Relaxed surfaces of Co3MoN4 (P-43m)

Miller indices refer to the conventional cell with roughly a = 4.4 Å. A slab's termination, or an adsorbate's site, needn't be the most stable one. Unless it was free, the lattice is the bulk crystal's, which may come from another functional.

A (111) slab (18 Co, 6 Mo and 24 N atoms, net moment 0.4 μB), relaxed in r2SCAN with the first 16 atoms held:
48
Lattice="6.2583 0 0 3.1292 5.4262 0 0 0 28.016" pbc="T T F"
Co 4.711 2.692 12.401
Co 7.805 2.692 12.401
Mo 3.129 5.385 12.418
Co 6.258 5.415 12.429
N 1.546 0.909 13.03
N 4.712 0.909 13.03
N 3.129 3.635 13.036
N 6.258 3.632 13.06
Co 1.582 0.881 14.956
Co 4.676 0.881 14.956
Co 3.129 3.604 14.985
Mo 6.258 3.574 14.974
N 3.129 1.822 15.615
N 6.258 1.825 15.592
N 4.712 4.524 15.585
N 7.804 4.524 15.585
Co 1.633 0.953 7.542
Co 4.625 0.953 7.542
Co 3.129 3.515 7.521
Mo 6.258 3.641 7.732
N 6.258 1.769 7.765
N 4.611 4.575 7.808
N 7.906 4.575 7.808
N 3.129 1.796 8.005
Co 6.258 1.811 9.807
Co 4.705 4.467 9.821
Co 7.812 4.467 9.821
Mo 3.129 1.761 9.972
N 6.258 0.001 10.485
N 4.705 2.7 10.503
N 7.812 2.7 10.503
N 6.258 5.404 10.502
Mo 3.129 1.778 17.533
Co 4.662 4.523 17.514
Co 7.854 4.523 17.514
Co 6.258 1.78 17.558
N 1.586 2.729 18.13
N 4.673 2.729 18.13
N 3.129 0.025 18.152
N 6.258 0.014 18.161
Mo 6.258 0.009 20.136
Co 4.752 2.754 20.059
Co 7.765 2.754 20.059
Co 6.258 5.396 20.145
N 6.258 3.648 20.537
N 1.555 0.943 20.564
N 4.704 0.943 20.564
N 3.129 3.648 20.56

A (221) slab (42 Co, 14 Mo and 56 N atoms), relaxed in r2SCAN with the first 42 atoms held:
112
Lattice="6.2638 0 0 0.0219 18.7823 0 0 0 24.5439" pbc="T T F"
Co 4.705 0.532 10.274
Co 1.584 9.923 10.274
N 3.117 1.573 10.603
N 6.249 1.56 10.638
N 3.128 10.951 10.638
N 6.26 10.964 10.603
Co 0.033 7.297 10.986
Mo 3.173 7.326 10.997
Mo 0.052 16.717 10.997
Co 3.175 16.688 10.986
N 1.578 8.324 11.349
N 4.721 17.716 11.349
N 4.689 8.335 11.353
N 1.568 17.726 11.353
Co 1.578 4.718 11.716
Co 4.71 4.706 11.749
Co 1.589 14.097 11.749
Co 4.721 14.109 11.716
N 3.123 5.747 12.078
N 6.254 5.735 12.113
N 3.134 15.126 12.113
N 6.265 15.138 12.078
Mo 0.035 2.109 12.472
Co 3.159 2.08 12.461
Co 0.038 11.471 12.461
Mo 3.178 11.5 12.472
N 1.551 3.118 12.828
N 4.704 3.108 12.825
N 1.583 12.499 12.825
N 4.694 12.509 12.828
Co 1.584 8.892 13.191
Co 4.716 8.88 13.224
Co 1.595 18.271 13.224
Co 4.726 18.283 13.191
N 3.117 0.518 13.588
N 6.249 0.53 13.553
N 3.128 9.921 13.553
N 6.26 9.909 13.588
Mo 0.041 6.283 13.947
Co 3.164 6.254 13.937
Co 0.043 15.645 13.937
Mo 3.184 15.674 13.947
Co 1.584 1.715 7.637
Co 4.726 11.106 7.637
Co 4.631 1.755 7.684
N 6.208 2.457 7.71
N 3.083 2.755 7.697
Co 1.51 11.146 7.684
N 3.087 11.848 7.71
N 6.226 12.146 7.697
N 1.591 9.363 8.191
N 4.734 18.754 8.191
Co 3.086 8.27 8.302
N 4.597 9.338 8.268
Co 6.229 17.661 8.302
N 1.476 18.729 8.268
Mo 6.26 8.476 8.499
Mo 3.139 17.867 8.499
Co 1.621 5.791 8.986
Co 4.764 15.182 8.986
Co 4.747 5.779 9.074
N 0.034 6.683 9.083
N 3.185 6.664 9.133
Co 1.626 15.17 9.074
N 0.064 16.055 9.133
N 3.177 16.074 9.083
Co 0.016 3.027 9.447
Co 3.159 12.418 9.447
Mo 3.137 3.171 9.529
Mo 0.016 12.562 9.529
N 1.503 4.145 9.866
N 4.735 4.108 9.878
N 1.614 13.5 9.878
N 4.645 13.536 9.866
Co 1.596 0.523 10.218
Co 4.739 9.914 10.218
N 1.565 7.298 14.248
N 4.708 16.689 14.248
N 4.709 7.289 14.275
N 1.588 16.68 14.275
Co 1.531 3.563 14.742
Co 4.775 3.58 14.716
Co 1.654 12.971 14.716
Co 4.674 12.954 14.742
N 3.156 4.54 14.985
N 0.018 4.697 15.033
N 0.035 13.932 14.985
N 3.161 14.088 15.033
Co 6.252 0.979 15.397
Co 3.131 10.37 15.397
Mo 3.127 0.998 15.495
Mo 6.269 10.389 15.495
N 1.538 1.957 15.695
N 4.684 1.962 15.708
N 4.681 11.348 15.695
N 1.563 11.353 15.708
Co 4.58 7.838 16.106
Co 1.658 7.883 16.143
Co 1.459 17.229 16.106
Co 4.801 17.274 16.143
N 6.229 8.775 16.383
N 3.133 8.885 16.379
N 3.108 18.166 16.383
N 6.275 18.276 16.379
Mo 3.132 5.646 16.532
Mo 6.275 15.037 16.532
Co 6.225 5.564 16.681
Co 3.104 14.955 16.681
N 1.533 6.26 17.181
N 4.685 6.289 17.249
N 1.564 15.681 17.249
N 4.676 15.651 17.181

A (110) slab (24 Co, 8 Mo and 32 N atoms), relaxed in r2SCAN with the first 32 atoms held:
64
Lattice="6.2638 0 0 0.0109 8.8545 0 0 0 25.5506" pbc="T T F"
Mo 3.162 0.021 10.419
N 1.567 1.08 10.419
N 4.678 1.092 10.419
Co 0.027 4.418 10.419
Mo 3.167 4.448 10.419
N 1.572 5.508 10.419
N 4.683 5.519 10.419
Co 0.033 8.845 10.419
Co 1.573 2.229 11.966
Co 4.705 2.229 12.001
N 3.117 3.32 11.965
N 6.249 3.32 12.002
Co 1.578 6.656 11.966
Co 4.71 6.656 12.001
N 3.123 7.747 11.965
N 6.254 7.747 12.002
Mo 0.03 0.021 13.548
N 1.546 1.092 13.548
N 4.699 1.08 13.548
Mo 0.035 4.448 13.548
Co 3.159 4.418 13.548
N 1.551 5.519 13.548
N 4.704 5.508 13.548
Co 3.164 8.845 13.548
Co 1.573 2.229 15.131
Co 4.705 2.229 15.095
N 3.117 3.32 15.131
N 6.249 3.32 15.094
Co 1.578 6.656 15.131
Co 4.71 6.656 15.095
N 3.123 7.747 15.131
N 6.254 7.747 15.094
N 1.603 1.054 7.222
N 1.608 5.481 7.222
N 4.674 0.997 7.289
N 4.679 5.424 7.289
Co 3.111 0.17 7.604
Co 3.117 4.597 7.603
Mo 0.03 0.226 7.693
Mo 0.035 4.653 7.692
Co 1.596 2.142 8.806
Co 4.751 2.151 8.814
Co 1.601 6.569 8.806
Co 4.756 6.578 8.814
N 0.044 3.209 8.922
N 3.16 3.262 8.889
N 0.049 7.637 8.922
N 3.166 7.69 8.889
Mo 3.111 0.002 16.692
N 1.49 1.041 16.668
N 4.679 1.036 16.687
Co 6.25 4.326 16.701
Mo 3.117 4.43 16.692
N 1.496 5.469 16.668
N 4.684 5.463 16.687
Co 6.256 8.754 16.701
Co 4.723 2.476 17.918
Co 4.729 6.903 17.918
Co 1.469 2.416 17.961
Co 1.474 6.843 17.961
N 3.062 3.271 18.167
N 6.214 3.287 18.19
N 3.067 7.699 18.167
N 6.22 7.714 18.19

A (331) slab (36 Co, 12 Mo and 48 N atoms, net moment 0.7 μB), relaxed in r2SCAN with the first 32 atoms held:
96
Lattice="6.2638 0 0 -3.1155 13.6453 0 0 0 26.0333" pbc="T T F"
Co 1.578 5.406 11.351
Co 4.71 5.398 11.385
Co 0.038 12.201 11.362
Mo 3.178 12.231 11.37
N -0.009 6.46 11.636
N 3.123 6.469 11.6
N -1.57 13.273 11.615
N 1.583 13.262 11.612
Mo 0.035 2.895 12.385
Co 3.159 2.865 12.378
Co -1.548 9.708 12.401
Co 1.584 9.716 12.366
N 1.551 3.937 12.63
N 4.704 3.926 12.628
N 3.128 10.778 12.616
N -0.004 10.77 12.652
Co 1.573 0.371 13.416
Co 4.705 0.38 13.382
Mo 0.041 7.204 13.4
Co 3.164 7.174 13.393
N -0.015 1.442 13.631
N -1.554 8.235 13.643
N 1.557 8.246 13.646
N 3.117 1.434 13.667
Co 1.578 4.681 14.431
Co 4.71 4.689 14.397
Mo 0.046 11.513 14.415
Co 3.17 11.483 14.408
N -0.009 5.751 14.646
N 3.123 5.743 14.682
N -1.549 12.544 14.658
N 1.562 12.555 14.661
N 1.564 9.706 7.425
N -1.565 9.641 7.522
N 3.103 3.007 7.564
Mo 0.035 8.734 7.628
Co 3.113 8.8 7.619
Co 1.605 1.957 7.66
Co 4.626 1.991 7.655
N -0.057 2.668 7.653
N 1.446 0.258 8.446
N 4.726 0.301 8.373
N 0.046 7.049 8.518
Co 4.68 6.219 8.649
Co 1.723 6.253 8.607
N 3.22 7.266 8.568
Co 3.068 12.821 8.564
Mo -0.007 13.109 8.789
Co 0.036 3.452 9.317
Mo 3.155 3.68 9.315
Co 1.567 10.341 9.271
Co -1.488 10.36 9.283
N 4.774 4.607 9.575
N 1.514 4.658 9.565
N 0.047 11.414 9.595
N 3.144 11.346 9.659
Co 1.665 1.081 10.323
Co 4.642 1.056 10.315
Co 0.046 7.905 10.319
Mo 3.181 7.97 10.436
N 3.152 2.223 10.594
N -1.524 8.974 10.624
N 1.57 8.982 10.601
N -0.004 2.074 10.653
Mo 3.148 2.213 15.423
Co 0.009 2.147 15.456
Co -1.558 8.985 15.454
Co 1.593 8.991 15.461
N 4.682 3.234 15.641
N -0.003 10.044 15.649
N 1.54 3.23 15.656
N 3.139 10.058 15.675
Co -0.01 6.336 16.453
Mo 3.123 6.423 16.49
Co 1.543 13.247 16.483
Co -1.486 13.255 16.464
N 0.016 0.586 16.66
N 3.138 0.741 16.661
N -1.572 7.445 16.694
N 1.514 7.456 16.689
Co 1.448 3.96 17.412
Co -0.019 10.729 17.417
Co 4.769 4.02 17.453
Mo 3.13 10.798 17.492
N 0.001 4.991 17.611
N 3.084 4.952 17.572
N -1.569 11.772 17.63
N 1.519 11.752 17.585
Mo -0.003 1.836 18.09
Co 3.075 1.785 18.205
Co -1.504 8.618 18.211
Co 1.482 8.518 18.256
N 4.655 2.519 18.646
N 3.081 9.301 18.635
N -0.012 9.373 18.621
N 1.552 2.575 18.722
